Relaxed crystal structures

Cs3La2Cl9 (P-3m1), relaxed in r2SCAN+rVV10:
{"group": "P-3m1", "cell": {"a": 7.644, "c": 9.596}, "sites": [["Cs", "1a", 0, 0, 0], ["Cs", "2d", "1/3", "2/3", 0.3562], ["La", "2d", "1/3", "2/3", 0.8104], ["Cl", "3e", 0.5, 0, 0], ["Cl", "6i", 0.1606, 0.8394, 0.6662]]}

Cs3Lu2Br9 (P-3m1), relaxed in r2SCAN+rVV10:
{"group": "P-3m1", "cell": {"a": 7.708, "c": 9.569}, "sites": [["Cs", "1a", 0, 0, 0], ["Cs", "2d", "1/3", "2/3", 0.3486], ["Lu", "2d", "1/3", "2/3", 0.816], ["Br", "3e", 0.5, 0, 0], ["Br", "6i", 0.1651, 0.8349, 0.6722]]}

Rb3Lu2Br9 (P-3m1), relaxed in r2SCAN+rVV10:
{"group": "P-3m1", "cell": {"a": 7.615, "c": 9.466}, "sites": [["Rb", "1a", 0, 0, 0], ["Rb", "2d", "1/3", "2/3", 0.3558], ["Lu", "2d", "1/3", "2/3", 0.8139], ["Br", "3e", 0.5, 0, 0], ["Br", "6i", 0.1634, 0.8366, 0.669]]}

Cs3Sc2Br9 (P-3m1), relaxed in r2SCAN+rVV10:
{"group": "P-3m1", "cell": {"a": 7.587, "c": 9.407}, "sites": [["Cs", "1a", 0, 0, 0], ["Cs", "2d", "1/3", "2/3", 0.3438], ["Sc", "2d", "1/3", "2/3", 0.8171], ["Br", "3e", 0.5, 0, 0], ["Br", "6i", 0.1686, 0.8314, 0.6753]]}

Li2BeBr4 (P-3m1), relaxed in r2SCAN+rVV10:
{"group": "P-3m1", "cell": {"a": 7.711, "c": 6.11}, "sites": [["Li", "1a", 0, 0, 0], ["Li", "3e", 0.5, 0, 0], ["Be", "2d", "1/3", "2/3", 0.3819], ["Br", "2d", "1/3", "2/3", 0.7341], ["Br", "6i", 0.1783, 0.8217, 0.2519]]}

Cs3Sc2Br9 (R3m), relaxed in r2SCAN+rVV10:
{"group": "R3m", "cell": {"a": 7.615, "c": 28.434}, "sites": [["Cs", "3a", 0, 0, 0.993], ["Cs", "3a", 0, 0, 0.2231], ["Cs", "3a", 0, 0, 0.7746], ["Sc", "3a", 0, 0, 0.3788], ["Sc", "3a", 0, 0, 0.5071], ["Br", "9b", 0.1748, 0.8252, 0.1092], ["Br", "9b", 0.499, 0.501, -0.0006], ["Br", "9b", 0.5016, 0.4984, 0.2174]]}

Cs3Sc2Br9 (R-3m), relaxed in r2SCAN+rVV10:
{"group": "R-3m", "cell": {"a": 7.573, "c": 28.11}, "sites": [["Cs", "3a", 0, 0, 0], ["Cs", "6c", 0, 0, 0.2184], ["Sc", "6c", 0, 0, 0.3952], ["Br", "9e", 0.5, 0, 0], ["Br", "18h", 0.1665, 0.8335, 0.1077]]}
